Relaxed surfaces of GaAlHgGeAs4 (P-421m)

Miller indices refer to the conventional cell with roughly a = 5.8 Å, c = 11.3 Å. A slab's termination, or an adsorbate's site, needn't be the most stable one. Unless it was free, the lattice is the bulk crystal's, which may come from another functional.

A (100) slab (4 Al, 16 As, 4 Ga, 4 Ge and 4 Hg atoms), relaxed in r2SCAN:
32
Lattice="5.8149 0 0 0 11.3434 0 0 0 25.6286" pbc="T T F"
As 4.991 7.559 7.132
As 0.998 9.316 7.168
Hg 1.777 4.079 7.864
Ge 2.996 8.414 8.482
Al 0.033 5.915 8.797
Ga 0.303 10.821 8.978
As 1.533 1.435 9.793
As 4.4 4.199 9.822
As 4.101 10.026 9.931
As 1.786 7.001 10.046
Ge 0.051 2.803 11.236
Hg 0.012 8.537 11.324
Ga 2.844 0.143 11.433
Al 3.141 5.553 11.442
As 4.488 1.391 12.721
As 1.46 4.264 12.673
As 1.581 9.952 12.908
As 4.368 7.08 12.956
Al 0.234 5.79 14.187
Ga 5.751 11.2 14.196
Hg 2.919 2.806 14.304
Ge 2.958 8.54 14.392
As 4.694 4.342 15.582
As 1.193 1.318 15.698
As 1.493 7.145 15.806
As 4.441 9.908 15.836
Ga 3.211 0.522 16.65
Al 2.941 5.428 16.832
Ge 0.089 2.929 17.147
Hg 4.684 7.264 17.765
As 3.905 2.027 18.461
As 2.084 3.785 18.496

A (110) slab (6 Al, 24 As, 6 Ga, 6 Ge and 6 Hg atoms), relaxed in r2SCAN with the first 16 atoms held:
48
Lattice="8.2235 0 0 0 11.3434 0 0 0 24.5499" pbc="T T F"
As 2.056 4.315 11.182
As 6.168 9.971 11.212
Ga 0 0 11.312
Ga 4.112 0 11.312
Al 0 5.672 11.312
Al 4.112 5.672 11.312
As 6.168 4.315 11.443
As 2.056 9.971 11.412
As 4.212 1.372 13.368
As 8.124 1.372 13.368
Ge 6.168 2.824 13.368
Hg 2.056 2.863 13.368
As 0.131 7.029 13.368
As 3.981 7.029 13.368
Ge 2.056 8.519 13.368
Hg 6.168 8.48 13.368
As 6.168 4.268 6.608
As 2.056 9.934 6.666
As 2.056 4.114 7.17
As 6.168 9.782 7.16
Al 4.236 5.248 7.671
Al 8.099 5.248 7.671
Ga 0.11 10.962 7.669
Ga 4.002 10.962 7.669
Hg 6.168 3.116 9.026
Hg 2.056 8.727 9.043
Ge 2.056 2.802 9.233
Ge 6.168 8.485 9.235
As 0.03 1.43 9.299
As 4.082 1.43 9.299
As 4.169 7.076 9.287
As 8.167 7.076 9.287
As 6.168 4.318 15.286
As 2.056 9.979 15.31
Ga 0.03 0.033 15.452
Ga 4.082 0.033 15.452
Al 4.144 5.706 15.464
Al 8.192 5.706 15.464
As 6.168 10.025 15.547
As 2.056 4.374 15.58
Ge 2.056 2.441 16.95
Ge 6.168 8.11 16.945
Hg 6.168 2.378 17.071
Hg 2.056 8.02 17.057
As 0.174 1.184 17.636
As 3.937 1.184 17.636
As 4.295 6.853 17.645
As 8.04 6.853 17.645

A (102) slab (6 Al, 24 As, 6 Ga, 6 Ge and 6 Hg atoms), relaxed in r2SCAN:
48
Lattice="5.8149 0 0 0 16.2457 0 0 0 24.5067" pbc="T T F"
As 1.669 3.966 6.693
As 1.179 0.041 6.857
As 1.306 11.808 7.037
As 1.424 7.872 7.129
Hg 2.49 14.121 7.5
Al 2.519 1.865 7.639
Ge 2.623 5.877 7.699
Ga 2.624 9.923 7.797
Hg 0.175 3.813 8.93
Ge 0.099 11.991 9.132
Al 0.152 16.026 9.052
As 4.395 1.721 9.22
Ga 0.055 7.891 9.214
As 4.55 9.954 9.227
As 4.524 14.002 9.228
As 4.398 5.905 9.298
As 1.639 16.018 11.075
As 1.596 3.781 11.218
As 1.482 7.777 11.242
As 1.42 12.072 11.207
Al 3.03 13.96 11.21
Ge 3.016 1.793 11.256
Ga 2.981 5.813 11.354
Hg 2.966 9.966 11.359
Hg 0.059 15.876 13.148
Ga 0.074 3.784 13.153
As 4.389 1.82 13.264
As 4.503 5.816 13.288
Ge 0.109 7.803 13.251
Al 0.122 11.883 13.297
As 4.328 13.771 13.3
As 4.546 9.825 13.431
As 1.491 3.691 15.209
Ga 2.963 1.706 15.292
As 1.487 7.876 15.287
As 1.617 11.841 15.279
As 1.643 15.888 15.28
Ge 3.006 13.851 15.374
Al 3.06 9.817 15.455
Hg 3.082 5.784 15.576
Ga 5.531 15.92 16.709
Ge 5.53 3.72 16.808
Al 5.427 7.732 16.868
Hg 5.398 11.722 17.007
As 4.332 1.724 17.378
As 4.213 14.034 17.469
As 4.086 9.556 17.65
As 4.576 5.631 17.813

A (103) slab (8 Al, 32 As, 8 Ga, 8 Ge and 8 Hg atoms), relaxed in r2SCAN:
64
Lattice="5.8149 0 0 0 20.8083 0 0 0 26.839" pbc="T T F"
As 4.355 1.046 7.32
Ge 5.112 19.558 7.604
As 4.018 4.951 8.038
As 2.19 10.743 7.961
As 1.391 14.993 8.079
Al 5.397 2.951 8.4
Ga 2.772 13.025 8.61
Hg 2.635 17.145 8.812
As 1.404 19.524 8.853
Hg 5.387 6.918 8.956
As 4.072 9.407 9.093
Al 2.902 0.642 9.251
Ga 0.236 10.846 9.603
As 1.592 2.71 9.687
As 4.766 12.949 9.933
Ge 2.87 4.74 10.178
Ge 0.204 14.99 10.219
As 4.581 16.948 10.611
As 1.517 6.737 10.73
Al 0.103 19.008 10.911
As 4.304 0.081 11.228
Ga 3.011 8.724 11.196
Hg 5.75 2.225 11.696
As 1.448 10.518 11.703
Hg 3.068 12.6 11.935
As 4.253 4.336 12.184
As 1.523 14.705 12.26
Al 3.088 16.577 12.572
Ga 0.017 6.195 12.654
As 1.643 18.596 12.792
As 4.452 8.191 13.118
Ge 2.95 20.598 13.219
Ge 0.042 10.141 13.62
As 1.544 1.739 13.721
As 4.55 12.142 14.047
Ga 2.924 3.735 14.185
Al 0.181 14.161 14.267
As 4.43 16.034 14.579
As 1.346 5.594 14.655
Hg 0.161 18.139 14.904
Hg 2.843 7.705 15.143
As 4.355 20.22 15.136
Ga 0.103 1.206 15.643
As 1.397 9.849 15.611
Al 3.011 11.73 15.928
As 4.424 3.193 16.109
As 1.674 13.79 16.228
Ge 3.112 15.748 16.62
Ge 5.778 5.19 16.661
As 1.858 17.789 16.906
As 4.499 7.22 17.152
Ga 3.143 19.892 17.236
Al 5.81 9.288 17.588
As 1.165 0.523 17.746
Hg 2.479 3.012 17.883
As 4.311 11.214 17.986
Hg 5.543 13.593 18.027
Ga 5.68 17.713 18.229
Al 2.49 6.979 18.439
As 1.111 4.979 18.801
As 4.299 15.745 18.76
As 5.098 19.996 18.878
Ge 2.204 11.18 19.235
As 1.448 8.884 19.519

A (211) slab (10 Al, 40 As, 10 Ga, 10 Ge and 10 Hg atoms), relaxed in r2SCAN with the first 28 atoms held:
80
Lattice="12.747 0 0 5.3052 11.8709 0 0 0 26.4173" pbc="T T F"
As 13.337 1.976 11.212
As 9.613 7.945 11.218
Al 6.373 4.273 11.508
Ga 15.4 10.208 11.508
As 9.568 0.743 11.743
As 5.871 6.678 11.718
Ge 2.513 3.149 12.139
Ge 11.56 9.076 12.145
As 14.599 5.477 12.418
As 10.855 11.391 12.405
Ga 11.421 2.017 12.776
Al 7.7 7.952 12.776
As 10.83 4.382 13.195
As 7.113 10.306 13.227
Hg 7.547 0.9 13.403
Hg 3.874 6.814 13.415
As 15.99 9.336 13.747
As 6.96 3.434 13.753
Ga 12.747 5.697 14.043
Al 9.026 11.632 14.043
As 3.219 2.167 14.253
As 12.221 8.103 14.278
Ge 8.907 4.564 14.679
Ge 5.166 10.509 14.674
As 8.202 6.88 14.94
As 11.947 0.966 14.953
Al 5.047 3.441 15.31
Ga 14.073 9.377 15.31
As 1.701 2.626 7.216
As 10.731 8.543 7.191
Ge 1.697 0.388 7.89
As 10.757 1.664 7.903
Ge 10.736 6.307 7.867
As 7.028 7.588 7.898
As 6.933 0.745 8.441
Al 8.373 5.655 8.383
As 3.203 6.676 8.438
Ga 17.389 11.577 8.351
Hg 12.368 10.044 8.535
Hg 3.374 4.102 8.561
Ga 12.662 2.864 8.939
Al 8.953 8.769 8.917
As 8.653 11.197 9.212
As 12.352 5.286 9.259
Ge 8.94 1.536 9.532
Ge 5.208 7.491 9.525
As 8.195 3.862 9.93
As 4.523 9.832 9.967
Al 5.221 0.633 10.208
Ga 14.261 6.578 10.22
As 13.498 8.898 10.645
As 4.473 2.947 10.677
Hg 10.186 5.395 10.891
Hg 6.538 11.322 10.908
As 4.475 5.788 15.636
As 13.48 11.726 15.601
Hg 10.268 8.047 16.119
Hg 1.298 2.074 16.154
As 13.449 4.716 16.229
As 9.706 10.694 16.252
Ga 9.999 1.075 16.685
Al 6.278 7.043 16.697
As 9.665 3.664 16.853
As 5.948 9.615 16.852
Ge 6.341 0.028 17.149
Ge 15.362 5.952 17.151
As 5.824 2.383 17.423
Ga 11.442 5.37 17.408
As 14.853 8.31 17.419
Al 7.678 11.363 17.398
Hg 7.57 4.5 18.117
Hg 16.594 10.391 18.146
Al 3.683 2.78 18.428
Ga 12.715 8.701 18.425
As 1.742 1.367 18.727
As 10.769 7.287 18.655
As 9.688 0.256 19.066
As 5.962 6.211 19.079
As 3.672 5.143 19.23
As 12.704 11.058 19.219
